Relaxed structures: amorphous Ta77Ge23 oxide

A learned potential made each cell by melting and quenching, and DFT then relaxed it at 0 K.

A cell of the glass, with its volume free (Ge7O69Ta22), relaxed in r2SCAN+rVV10:
98
Lattice="11.0989 0 0 0 11.0989 0 0 0 11.0989" pbc="T T T"
Ta 1.368 2.312 0.138
O 8.039 7.216 0.263
Ta 8.859 2.682 0.479
O 4.747 8.081 0.505
Ta 4.659 6.195 0.563
O 8.2 4.404 0.737
O 0.328 8.768 0.795
O 3.74 10.709 0.819
Ta 9.332 8.468 1.125
O 6.398 10.246 1.233
O 2.727 2.762 1.409
O 0.674 1.074 1.458
O 6.142 6.054 1.599
O 3.321 5.608 1.733
Ge 4.551 9.405 1.705
O 9.949 6.615 1.834
Ta 8.059 5.897 2.038
O 9.073 2.167 2.184
Ge 1.369 8.764 2.296
O 8.984 9.952 2.27
O 7.909 7.865 2.481
O 3.057 8.819 2.472
Ta 2.907 4.053 2.772
O 1.03 4.494 2.779
O 1.102 7.202 2.967
Ge 0.612 0.592 3.132
O 5.452 9.263 3.226
O 4.754 3.849 3.259
O 9.462 4.585 3.264
Ta 7.321 9.559 3.348
O 0.549 9.952 3.275
Ta 11.021 5.891 3.593
O 7.243 5.643 3.704
O 2.153 1.141 3.838
O 7.295 2.982 3.915
O 10.446 1.307 4.075
Ta 9.214 2.805 4.144
O 9.778 7.195 4.343
O 7.466 0.039 4.391
Ta 6.127 4.349 4.547
O 2.607 3.949 4.713
O 5.006 6.136 4.899
O 7.582 8.59 4.983
O 0.783 5.992 5.336
Ge 2.567 0.521 5.434
O 10.512 3.627 5.413
O 4.11 10.818 5.361
O 9.509 10.158 5.751
O 8.574 2.036 5.902
Ta 9.176 8.045 5.898
O 4.957 3.661 6.033
O 7.398 4.528 6.043
O 2.799 7.977 6.028
O 1.283 10.637 6.028
Ta 8.02 0.322 6.271
Ta 4.449 6.983 6.393
Ge 1.252 7.284 6.41
O 11.057 8.485 6.399
Ta 3.137 3.681 6.463
O 2.79 1.844 6.56
O 9.178 6.313 6.747
O 5.354 8.629 6.669
Ge 4.861 10.285 6.854
Ge 10.952 3.124 7.048
O 6.31 0.145 7.08
O 3.053 5.673 7.111
Ta 10.851 10.627 7.196
O 0.131 1.438 7.366
O 1.311 4.024 7.547
Ta 8.261 4.893 7.623
O 5.539 6.083 7.709
O 8.601 8.553 7.754
O 9.073 0.151 7.868
O 9.727 3.816 8.116
O 3.704 10.441 8.15
O 1.172 6.963 8.196
O 3.755 3.709 8.527
O 6.903 3.677 8.515
O 0.361 9.709 8.716
Ta 5.357 4.613 8.914
O 7.736 6.169 8.992
Ta 2.173 5.336 9.059
Ta 8.134 7.977 9.467
O 6.597 9.12 9.542
O 3.821 6.058 9.727
Ta 0.808 8.171 9.91
O 5.28 0.282 10.004
O 2.148 1.077 10.048
O 10.053 7.782 10.027
Ta 3.422 10.771 10.03
O 2.478 9.114 10.173
O 1.75 3.908 10.253
O 1.407 6.444 10.47
Ta 6.932 10.717 10.629
O 7.82 1.342 10.744
O 5.508 4.648 10.77
O 8.671 9.659 10.77
O 10.591 2.718 10.881

A cell of the glass, with its volume free (Ge7O69Ta22), relaxed in r2SCAN+rVV10:
98
Lattice="11.3229 0 0 0 11.3229 0 0 0 11.3229" pbc="T T T"
Ta 9.79 1.436 0.295
Ta 2.382 5.384 0.258
O 1.311 7.02 0.426
O 10.033 8.473 0.437
O 5.495 1.918 0.492
O 7.855 1.895 0.515
O 9.844 3.383 0.494
Ta 5.302 9.024 0.679
O 3.476 9.145 0.687
Ge 8.821 9.737 0.74
O 5.658 7.107 1.082
Ta 10.89 7.008 1.183
O 10.042 11.013 1.244
O 0.073 1.685 1.451
O 2.887 2.029 1.546
Ta 6.678 3.347 1.547
O 1.165 4.371 1.503
O 1.172 10.296 1.516
O 3.475 5.885 1.671
O 9.532 5.999 2.093
O 5.028 3.989 2.175
Ta 1.47 2.721 2.444
O 8.468 9.402 2.448
O 7.134 5.049 2.461
Ta 5.242 5.965 2.482
O 5.741 9.447 2.477
Ta 0.051 11.199 2.82
O 0.205 7.471 2.934
O 7.492 2.5 3.018
Ge 7.126 8.849 3.402
O 9.752 0.89 3.475
O 6.907 7.101 3.542
O 1.19 1.128 3.618
Ta 8.562 5.733 3.695
O 4.286 7.047 3.768
O 2.23 3.624 3.93
O 9.446 4.05 3.993
O 11.224 9.839 4.067
Ta 8.899 2.222 4.41
O 9.386 7.265 4.47
Ta 11.142 8.012 4.809
O 4.871 4.295 4.951
O 7.361 9.592 4.967
Ge 3.154 4.146 5.279
O 7.598 5.095 5.454
Ta 3.75 7.554 5.484
O 1.836 8.106 5.476
O 7.628 1.56 5.605
O 2.707 5.796 5.674
O 4.675 9.198 5.697
O 10.243 2.151 5.887
O 0.043 6.345 5.897
O 5.23 6.556 6.256
Ge 6.263 9.555 6.319
Ta 6.068 4.876 6.415
O 10.58 8.849 6.493
O 2.84 3.196 6.686
O 5.873 3.003 7.04
Ta 1.394 6.665 7.141
O 6.16 11.084 7.11
Ta 6.861 1.49 7.436
O 3.258 7.522 7.579
O 6.781 8.464 7.599
Ta 10.523 1.712 7.678
O 10.534 11.121 7.757
O 1.149 1.502 7.877
O 8.612 1.727 8.019
O 1.709 5.127 8.045
Ta 1.888 3.163 8.346
O 11.111 3.515 8.29
O 6.321 5.17 8.332
O 0.551 7.76 8.437
Ta 10.732 9.357 8.354
O 9.027 8.988 9.052
O 6.352 1.351 9.335
O 3.393 2.434 9.258
O 8.885 4.154 9.255
Ge 3.674 7.771 9.284
Ta 7.309 8.241 9.415
O 2.774 9.204 9.577
Ge 7.386 4.89 9.674
O 10.474 1.68 9.945
O 7.877 6.586 9.854
O 5.323 8.24 9.899
O 0.338 10.006 9.995
O 3.308 6.311 10.131
Ta 10.578 4.085 10.219
O 1.272 3.941 10.254
O 2.628 0.457 10.837
Ge 6.772 0.748 10.909
O 10.556 5.796 10.878
O 8.413 11.139 10.869
Ta 3.732 2.103 11.107
Ta 1.924 10.101 11.068
O 6.78 4.344 11.191
O 3.658 3.921 11.29
O 7.369 8.872 11.283
O 5.632 10.774 11.275
